Relaxed structures from a DFT study of benzotriazole adsorbed on Co(0001), with a full layer of H in fcc hollows

They can include metastable forms and reference structures, such as a clean host or a free molecule. Learned potentials proposed many of the starting structures, and made any amorphous part.

A slab (C6Co64H21N3, net moment 115.7 μB), relaxed in r2SCAN+rVV10 with the first 32 atoms held:
94
Lattice="9.8533 0 0 -4.9267 8.5332 0 0 0 28" pbc="T T F"
Co 0 1.422 5
Co 2.463 1.422 5
Co 4.927 1.422 5
Co 7.39 1.422 5
Co -1.232 3.555 5
Co 1.232 3.555 5
Co 3.695 3.555 5
Co 6.158 3.555 5
Co -2.463 5.689 5
Co 0 5.689 5
Co 2.463 5.689 5
Co 4.927 5.689 5
Co -3.695 7.822 5
Co -1.232 7.822 5
Co 1.232 7.822 5
Co 3.695 7.822 5
Co 1.232 0.711 7.001
Co 3.695 0.711 7.001
Co 6.158 0.711 7.001
Co 8.622 0.711 7.001
Co 0 2.844 7.001
Co 2.463 2.844 7.001
Co 4.927 2.844 7.001
Co 7.39 2.844 7.001
Co -1.232 4.978 7.001
Co 1.232 4.978 7.001
Co 3.695 4.978 7.001
Co 6.158 4.978 7.001
Co -2.463 7.111 7.001
Co 0 7.111 7.001
Co 2.463 7.111 7.001
Co 4.927 7.111 7.001
Co 3.67 7.838 9.05
Co -0.024 1.437 9.054
Co 2.439 1.437 9.055
Co 4.901 1.437 9.055
Co 7.364 1.436 9.054
Co -1.256 3.57 9.055
Co 1.207 3.57 9.055
Co 3.67 3.569 9.054
Co 6.134 3.568 9.053
Co -2.487 5.703 9.052
Co -0.025 5.705 9.054
Co 2.438 5.703 9.052
Co 4.902 5.702 9.051
Co -3.72 7.838 9.051
Co -1.256 7.838 9.054
Co 1.206 7.838 9.053
Co 1.208 0.728 11.038
Co 3.673 0.726 11.042
Co 6.129 0.73 11.038
Co 8.6 0.73 11.029
Co -0.023 2.859 11.043
Co 2.439 2.857 11.04
Co 4.903 2.857 11.038
Co 7.366 2.857 11.04
Co -1.253 4.991 11.036
Co 1.203 4.991 11.034
Co 3.671 4.993 11.031
Co 6.136 4.989 11.027
Co -2.486 7.126 11.028
Co -0.026 7.128 11.04
Co 2.437 7.124 11.025
Co 4.901 7.126 11.026
H 7.367 0.017 11.941
H 4.906 4.274 11.948
H 3.678 6.418 11.945
H 6.134 6.412 11.934
H 2.44 0.015 11.962
H 4.908 0.011 11.975
H 9.837 0.012 11.951
H 1.21 2.143 11.973
H 3.675 2.149 11.97
H 6.138 2.149 11.971
H 8.6 2.147 11.967
H -0.02 4.278 11.971
H 2.439 4.279 11.954
H 7.373 4.278 11.955
H -1.254 6.412 11.958
H 1.206 6.411 11.955
N -2.822 6.111 14.621
H -2.911 8.153 14.579
H 9.004 0.561 14.721
H 3.509 4.094 14.743
C 3.627 5.17 14.747
N 6.146 5.172 14.657
C 4.898 5.749 14.709
C 5.05 7.147 14.704
N -3.456 7.31 14.657
C 3.96 8.018 14.736
H 1.539 5.622 14.796
C 2.544 6.027 14.778
C 2.711 7.427 14.772
H 1.831 8.058 14.786

A slab (C6Co64H21N3, net moment 115.7 μB), relaxed in r2SCAN+rVV10 with the first 32 atoms held:
94
Lattice="9.8533 0 0 -4.9267 8.5332 0 0 0 28" pbc="T T F"
Co 0 1.422 5
Co 2.463 1.422 5
Co 4.927 1.422 5
Co 7.39 1.422 5
Co -1.232 3.555 5
Co 1.232 3.555 5
Co 3.695 3.555 5
Co 6.158 3.555 5
Co -2.463 5.689 5
Co 0 5.689 5
Co 2.463 5.689 5
Co 4.927 5.689 5
Co -3.695 7.822 5
Co -1.232 7.822 5
Co 1.232 7.822 5
Co 3.695 7.822 5
Co 1.232 0.711 7.001
Co 3.695 0.711 7.001
Co 6.158 0.711 7.001
Co 8.622 0.711 7.001
Co 0 2.844 7.001
Co 2.463 2.844 7.001
Co 4.927 2.844 7.001
Co 7.39 2.844 7.001
Co -1.232 4.978 7.001
Co 1.232 4.978 7.001
Co 3.695 4.978 7.001
Co 6.158 4.978 7.001
Co -2.463 7.111 7.001
Co 0 7.111 7.001
Co 2.463 7.111 7.001
Co 4.927 7.111 7.001
Co 4.905 1.435 9.05
Co -0.023 1.436 9.054
Co 2.44 1.435 9.053
Co 7.369 1.435 9.052
Co -1.253 3.57 9.053
Co 1.209 3.57 9.053
Co 3.672 3.571 9.051
Co 6.136 3.57 9.05
Co -2.486 5.702 9.054
Co -0.023 5.702 9.055
Co 2.439 5.703 9.055
Co 4.904 5.703 9.055
Co -3.718 7.835 9.055
Co -1.254 7.834 9.053
Co 1.209 7.834 9.053
Co 3.672 7.835 9.056
Co 1.206 0.724 11.035
Co 3.673 0.725 11.027
Co 6.141 0.723 11.026
Co 8.603 0.723 11.039
Co -0.021 2.859 11.038
Co 2.441 2.856 11.03
Co 4.903 2.859 11.027
Co 7.372 2.859 11.025
Co -1.25 4.994 11.038
Co 1.206 4.991 11.039
Co 3.675 4.994 11.033
Co 6.135 4.993 11.034
Co -2.484 7.12 11.039
Co -0.022 7.12 11.038
Co 2.441 7.123 11.045
Co 4.906 7.124 11.042
H 2.44 0.009 11.95
H 4.915 0.009 11.945
H 3.681 2.147 11.944
H 6.134 2.147 11.933
H 2.444 4.282 11.95
H 7.374 4.281 11.948
H 7.374 0.014 11.966
H 9.836 0.014 11.972
H 1.211 2.143 11.958
H 8.608 2.141 11.957
H -0.019 4.273 11.97
H 4.905 4.275 11.951
H -1.251 6.416 11.972
H 1.212 6.411 11.973
H 3.676 6.41 11.97
H 6.141 6.412 11.968
H 7.099 0.613 14.55
N 6.53 1.44 14.637
N 7.129 2.658 14.602
C 4.115 0.662 14.728
C 5.18 1.564 14.695
C 4.987 2.957 14.708
N 6.218 3.57 14.651
H -0.664 8.122 14.707
H 1.989 0.56 14.79
C 2.85 1.217 14.775
C 2.642 2.612 14.789
H 1.626 2.987 14.815
C 3.7 3.499 14.757
H 3.551 4.571 14.757

A slab (C6Co64H21N3, net moment 115.7 μB), relaxed in r2SCAN+rVV10 with the first 32 atoms held:
94
Lattice="9.8533 0 0 -4.9267 8.5332 0 0 0 28" pbc="T T F"
Co 0 1.422 5
Co 2.463 1.422 5
Co 4.927 1.422 5
Co 7.39 1.422 5
Co -1.232 3.555 5
Co 1.232 3.555 5
Co 3.695 3.555 5
Co 6.158 3.555 5
Co -2.463 5.689 5
Co 0 5.689 5
Co 2.463 5.689 5
Co 4.927 5.689 5
Co -3.695 7.822 5
Co -1.232 7.822 5
Co 1.232 7.822 5
Co 3.695 7.822 5
Co 1.232 0.711 7.001
Co 3.695 0.711 7.001
Co 6.158 0.711 7.001
Co 8.622 0.711 7.001
Co 0 2.844 7.001
Co 2.463 2.844 7.001
Co 4.927 2.844 7.001
Co 7.39 2.844 7.001
Co -1.232 4.978 7.001
Co 1.232 4.978 7.001
Co 3.695 4.978 7.001
Co 6.158 4.978 7.001
Co -2.463 7.111 7.001
Co 0 7.111 7.001
Co 2.463 7.111 7.001
Co 4.927 7.111 7.001
Co 2.439 1.434 9.048
Co 1.207 3.57 9.049
Co 3.672 3.57 9.05
Co -0.026 1.436 9.052
Co 4.904 1.436 9.053
Co 7.366 1.436 9.056
Co -1.257 3.57 9.053
Co 6.135 3.571 9.055
Co -2.489 5.702 9.056
Co -0.026 5.703 9.053
Co 2.44 5.704 9.054
Co 4.903 5.703 9.056
Co -3.72 7.834 9.052
Co -1.256 7.834 9.053
Co 1.208 7.835 9.055
Co 3.671 7.836 9.056
Co 1.203 0.724 11.024
Co 3.676 0.725 11.026
Co 6.133 0.724 11.039
Co 8.599 0.725 11.041
Co -0.026 2.857 11.024
Co 2.441 2.856 11.023
Co 4.907 2.859 11.032
Co 7.365 2.859 11.042
Co -1.262 4.997 11.037
Co 1.209 4.995 11.027
Co 3.672 4.991 11.034
Co 6.135 4.991 11.043
Co -2.485 7.12 11.033
Co -0.025 7.124 11.044
Co 2.441 7.124 11.04
Co 4.901 7.124 11.047
H 2.44 0.02 11.933
H 1.219 2.143 11.935
H 3.677 2.15 11.942
H -0.025 4.283 11.935
H 2.439 4.268 11.941
H 4.905 0.008 11.965
H 7.371 0.013 11.966
H 9.831 0.012 11.968
H 6.134 2.144 11.967
H 8.599 2.143 11.964
H 4.904 4.274 11.962
H 7.372 4.276 11.973
H -1.247 6.412 11.974
H 1.212 6.417 11.965
H 3.672 6.409 11.972
H 6.134 6.414 11.97
H 0.587 0.117 14.545
N 2.623 0.291 14.644
N 1.351 0.765 14.652
N 3.438 1.288 14.716
C 1.337 2.121 14.721
H -0.719 2.835 14.692
C 0.333 3.09 14.739
C 2.704 2.451 14.765
C 3.113 3.785 14.832
C 0.757 4.405 14.802
C 2.123 4.748 14.848
H 0.018 5.198 14.807
H 4.166 4.04 14.859
H 2.393 5.797 14.889

A slab (C6Co64H21N3, net moment 114.6 μB), relaxed in r2SCAN+rVV10 with the first 32 atoms held:
94
Lattice="9.8533 0 0 -4.9267 8.5332 0 0 0 28" pbc="T T F"
Co 0 1.422 5
Co 2.463 1.422 5
Co 4.927 1.422 5
Co 7.39 1.422 5
Co -1.232 3.555 5
Co 1.232 3.555 5
Co 3.695 3.555 5
Co 6.158 3.555 5
Co -2.463 5.689 5
Co 0 5.689 5
Co 2.463 5.689 5
Co 4.927 5.689 5
Co -3.695 7.822 5
Co -1.232 7.822 5
Co 1.232 7.822 5
Co 3.695 7.822 5
Co 1.232 0.711 7.001
Co 3.695 0.711 7.001
Co 6.158 0.711 7.001
Co 8.622 0.711 7.001
Co 0 2.844 7.001
Co 2.463 2.844 7.001
Co 4.927 2.844 7.001
Co 7.39 2.844 7.001
Co -1.232 4.978 7.001
Co 1.232 4.978 7.001
Co 3.695 4.978 7.001
Co 6.158 4.978 7.001
Co -2.463 7.111 7.001
Co 0 7.111 7.001
Co 2.463 7.111 7.001
Co 4.927 7.111 7.001
Co 2.444 1.401 9.038
Co 4.916 1.443 9.043
Co 7.361 1.433 9.032
Co 1.185 3.583 9.035
Co 3.697 3.576 9.023
Co 6.139 3.572 9.04
Co -2.49 5.694 9.033
Co -0.022 5.71 9.036
Co 2.456 5.699 9.043
Co 4.911 5.695 9.044
Co -1.241 7.824 9.035
Co 3.673 7.823 9.032
Co -0.032 1.427 9.069
Co -1.24 3.559 9.054
Co -3.713 7.845 9.051
Co 1.215 7.834 9.056
H 1.133 2.114 10.281
Co 2.512 2.891 10.927
Co 3.727 0.728 10.992
Co 8.562 0.7 10.977
Co 7.346 2.858 10.993
Co -1.262 5.018 10.992
Co 1.237 5.037 10.999
Co 3.689 5.002 11.047
Co 6.138 4.99 11.02
Co -2.464 7.092 10.991
Co 4.91 7.1 10.993
Co 6.147 0.72 11.063
Co 4.921 2.856 11.069
Co -0.011 7.125 11.052
Co 2.442 7.132 11.054
Co 1.232 0.701 11.272
Co -0.015 2.886 11.316
H 3.67 2.135 11.944
H 8.505 2.097 11.918
H -2.46 4.272 11.92
H 2.435 4.282 11.921
H -0.031 4.427 11.933
H -3.695 6.431 11.932
H -2.365 8.459 11.903
H 4.818 8.48 11.914
H 4.93 0.003 11.984
H 7.367 0.005 11.994
H 6.137 2.137 11.987
H 4.921 4.286 11.976
H -1.25 6.418 11.967
H 1.225 6.426 11.992
H 3.673 6.413 11.962
N 0.663 2.542 13.186
N 1.281 1.399 13.276
N 1.056 3.339 14.199
H 0.79 4.312 14.16
C 2.134 1.442 14.346
H -1.77 8.075 14.337
C 3.049 0.504 14.822
C 2.008 2.711 14.945
C 3.814 0.88 15.908
C 2.774 3.087 16.044
H 4.55 0.192 16.305
C 3.678 2.147 16.507
H 2.685 4.065 16.498
H 4.309 2.397 17.35

A slab (C6Co64H21N3, net moment 115.3 μB), relaxed in r2SCAN+rVV10 with the first 32 atoms held:
94
Lattice="9.8533 0 0 -4.9267 8.5332 0 0 0 28" pbc="T T F"
Co 0 1.422 5
Co 2.463 1.422 5
Co 4.927 1.422 5
Co 7.39 1.422 5
Co -1.232 3.555 5
Co 1.232 3.555 5
Co 3.695 3.555 5
Co 6.158 3.555 5
Co -2.463 5.689 5
Co 0 5.689 5
Co 2.463 5.689 5
Co 4.927 5.689 5
Co -3.695 7.822 5
Co -1.232 7.822 5
Co 1.232 7.822 5
Co 3.695 7.822 5
Co 1.232 0.711 7.001
Co 3.695 0.711 7.001
Co 6.158 0.711 7.001
Co 8.622 0.711 7.001
Co 0 2.844 7.001
Co 2.463 2.844 7.001
Co 4.927 2.844 7.001
Co 7.39 2.844 7.001
Co -1.232 4.978 7.001
Co 1.232 4.978 7.001
Co 3.695 4.978 7.001
Co 6.158 4.978 7.001
Co -2.463 7.111 7.001
Co 0 7.111 7.001
Co 2.463 7.111 7.001
Co 4.927 7.111 7.001
Co 4.903 1.422 9.044
Co 3.662 3.57 9.033
Co 6.141 3.568 9.041
Co 4.901 5.709 9.042
Co -0.027 1.435 9.058
Co 2.434 1.438 9.057
Co 7.364 1.438 9.063
Co -1.26 3.569 9.064
Co 1.204 3.571 9.063
Co -2.482 5.705 9.056
Co -0.027 5.701 9.068
Co 2.426 5.709 9.057
Co -3.724 7.834 9.061
Co -1.259 7.833 9.064
Co 1.206 7.833 9.066
Co 3.668 7.835 9.068
Co 1.208 0.719 11.037
Co 3.664 0.723 11.03
Co 6.138 0.722 11.041
Co 8.595 0.727 11.046
Co -0.03 2.858 11.042
Co 2.455 2.865 11.045
Co 4.898 2.872 10.955
Co 3.677 4.988 10.978
Co 6.114 4.982 10.985
Co -2.487 7.127 11.05
Co 7.354 2.863 11.068
Co -1.258 4.991 11.055
Co 1.203 4.988 11.056
Co -0.027 7.118 11.053
Co 2.443 7.122 11.065
Co 4.9 7.109 11.062
H 1.218 2.145 11.948
H 3.683 2.171 11.94
H 2.427 0.018 11.97
H 4.905 0.01 11.955
H 7.367 0.015 11.986
H 9.837 0.003 11.971
H 6.127 2.177 11.951
H 8.585 2.154 11.99
H -0.019 4.271 11.984
H 2.473 4.27 11.962
H 7.341 4.263 11.971
H -1.257 6.413 11.99
H 1.209 6.408 11.993
H 3.708 6.383 11.993
H 6.116 6.402 11.961
H 6.885 3.193 14.143
H 3.701 5.439 14.057
N 5.548 4.681 14.232
N 5.939 3.419 14.427
N 4.22 4.627 14.369
C 4.894 2.547 14.587
H 1.583 3.435 14.58
C 3.746 3.355 14.555
H 5.699 0.541 14.685
C 4.816 1.166 14.715
C 2.468 2.818 14.655
C 3.539 0.631 14.815
H 1.42 0.965 14.83
C 2.393 1.438 14.789
H -1.505 8.09 14.875

A slab (C6Co64H21N3, net moment 98.7 μB), relaxed in rev-vdW-DF2 with the first 32 atoms held:
94
Lattice="9.8918 0 0 -4.9459 8.5665 0 0 0 28.1092" pbc="T T F"
Co 0 1.428 5.019
Co 2.473 1.428 5.019
Co 4.946 1.428 5.019
Co 7.419 1.428 5.019
Co -1.237 3.569 5.019
Co 1.237 3.569 5.019
Co 3.709 3.569 5.019
Co 6.182 3.569 5.019
Co -2.473 5.711 5.019
Co 0 5.711 5.019
Co 2.473 5.711 5.019
Co 4.946 5.711 5.019
Co -3.709 7.853 5.019
Co -1.237 7.853 5.019
Co 1.237 7.853 5.019
Co 3.709 7.853 5.019
Co 1.237 0.714 7.028
Co 3.709 0.714 7.028
Co 6.182 0.714 7.028
Co 8.656 0.714 7.028
Co 0 2.855 7.028
Co 2.473 2.855 7.028
Co 4.946 2.855 7.028
Co 7.419 2.855 7.028
Co -1.237 4.997 7.028
Co 1.237 4.997 7.028
Co 3.709 4.997 7.028
Co 6.182 4.997 7.028
Co -2.473 7.139 7.028
Co 0 7.139 7.028
Co 2.473 7.139 7.028
Co 4.946 7.139 7.028
Co -0.001 1.429 9.048
Co 2.471 1.428 9.047
Co 4.945 1.428 9.046
Co 7.419 1.428 9.046
Co -1.237 3.571 9.048
Co 1.235 3.571 9.047
Co 3.708 3.571 9.046
Co 6.182 3.571 9.046
Co -2.474 5.711 9.049
Co -0.001 5.711 9.048
Co 2.471 5.712 9.049
Co 4.945 5.712 9.049
Co -3.711 7.853 9.049
Co -1.237 7.852 9.048
Co 1.236 7.851 9.047
Co 3.708 7.852 9.05
Co 1.233 0.715 11.028
Co 3.707 0.716 11.025
Co 6.181 0.714 11.022
Co 8.656 0.716 11.029
Co -0.002 2.856 11.031
Co 2.47 2.857 11.025
Co 4.944 2.857 11.023
Co 7.419 2.858 11.025
Co -1.239 4.997 11.032
Co 1.233 4.997 11.032
Co 3.709 4.998 11.028
Co 6.182 4.998 11.03
Co -2.475 7.139 11.031
Co -0.002 7.138 11.031
Co 2.471 7.139 11.035
Co 4.945 7.139 11.034
H 2.465 0.002 11.946
H 4.944 0 11.944
H 7.415 0.005 11.948
H 3.708 2.148 11.941
H 6.173 2.142 11.935
H 2.468 4.287 11.947
H 4.942 4.283 11.946
H -0.003 0.005 11.956
H -1.239 2.144 11.953
H 1.231 2.143 11.95
H -0.004 4.282 11.957
H 7.413 4.287 11.954
H -1.242 6.431 11.956
H 1.231 6.428 11.958
H 3.704 6.426 11.958
H 6.179 6.427 11.957
H 6.79 0.135 14.584
C 3.853 0.747 14.739
N 6.383 1.061 14.672
C 5.073 1.437 14.724
N 7.205 2.152 14.663
N 6.473 3.223 14.717
H -1.148 8.225 14.705
H 1.73 1.045 14.789
C 2.708 1.531 14.787
C 5.145 2.847 14.755
C 2.765 2.944 14.817
H 1.829 3.505 14.844
C 3.976 3.621 14.803
H 4.031 4.71 14.817

A slab (C6Co64H21N3, net moment 100.6 μB), relaxed in vdW-DF2 with the first 32 atoms held:
94
Lattice="10.2031 0 0 -5.1016 8.8362 0 0 0 28.994" pbc="T T F"
Co 0 1.472 5.178
Co 2.55 1.472 5.178
Co 5.102 1.472 5.178
Co 7.652 1.472 5.178
Co -1.276 3.681 5.178
Co 1.276 3.681 5.178
Co 3.826 3.681 5.178
Co 6.377 3.681 5.178
Co -2.55 5.891 5.178
Co 0 5.891 5.178
Co 2.55 5.891 5.178
Co 5.102 5.891 5.178
Co -3.826 8.1 5.178
Co -1.276 8.1 5.178
Co 1.276 8.1 5.178
Co 3.826 8.1 5.178
Co 1.276 0.736 7.25
Co 3.826 0.736 7.25
Co 6.377 0.736 7.25
Co 8.928 0.736 7.25
Co 0 2.945 7.25
Co 2.55 2.945 7.25
Co 5.102 2.945 7.25
Co 7.652 2.945 7.25
Co -1.276 5.155 7.25
Co 1.276 5.155 7.25
Co 3.826 5.155 7.25
Co 6.377 5.155 7.25
Co -2.55 7.363 7.25
Co 0 7.363 7.25
Co 2.55 7.363 7.25
Co 5.102 7.363 7.25
Co -0.004 1.474 9.335
Co 2.546 1.474 9.332
Co 5.099 1.473 9.328
Co 7.651 1.473 9.332
Co -1.277 3.684 9.333
Co 1.271 3.684 9.333
Co 3.822 3.684 9.329
Co 6.375 3.684 9.329
Co -2.553 5.893 9.334
Co -0.003 5.892 9.333
Co 2.546 5.893 9.334
Co 5.098 5.893 9.333
Co -3.829 8.101 9.334
Co -1.279 8.099 9.332
Co 1.272 8.1 9.333
Co 3.823 8.102 9.336
Co 1.269 0.738 11.38
Co 3.821 0.737 11.371
Co 6.374 0.737 11.374
Co 8.922 0.739 11.386
Co -0.006 2.948 11.384
Co 2.545 2.948 11.374
Co 5.096 2.949 11.365
Co 7.649 2.948 11.375
Co -1.28 5.158 11.382
Co 1.27 5.157 11.383
Co 3.821 5.158 11.375
Co 6.372 5.158 11.375
Co -2.557 7.365 11.383
Co -0.006 7.363 11.381
Co 2.546 7.365 11.385
Co 5.098 7.365 11.383
H 2.541 0.004 12.269
H 5.096 0.004 12.263
H 7.642 0.007 12.279
H 10.194 0.006 12.277
H 1.266 2.212 12.27
H 3.822 2.216 12.253
H 6.364 2.216 12.256
H 8.917 2.215 12.28
H -0.007 4.421 12.278
H 2.543 4.424 12.268
H 5.09 4.417 12.256
H 7.643 4.42 12.266
H -1.286 6.635 12.278
H 1.265 6.631 12.278
H 3.818 6.629 12.275
H 6.369 6.632 12.274
H 7.618 2.328 15.11
H 5.522 0.136 15.236
C 5.458 2.317 15.236
N 6.736 2.813 15.186
N 6.722 4.202 15.161
N 5.48 4.599 15.207
C 3.516 0.946 15.299
C 4.905 1.025 15.259
H 1.623 1.987 15.339
C 2.699 2.107 15.317
C 3.249 3.384 15.295
C 4.652 3.482 15.254
H 2.633 4.274 15.301
H -2.059 8.808 15.309
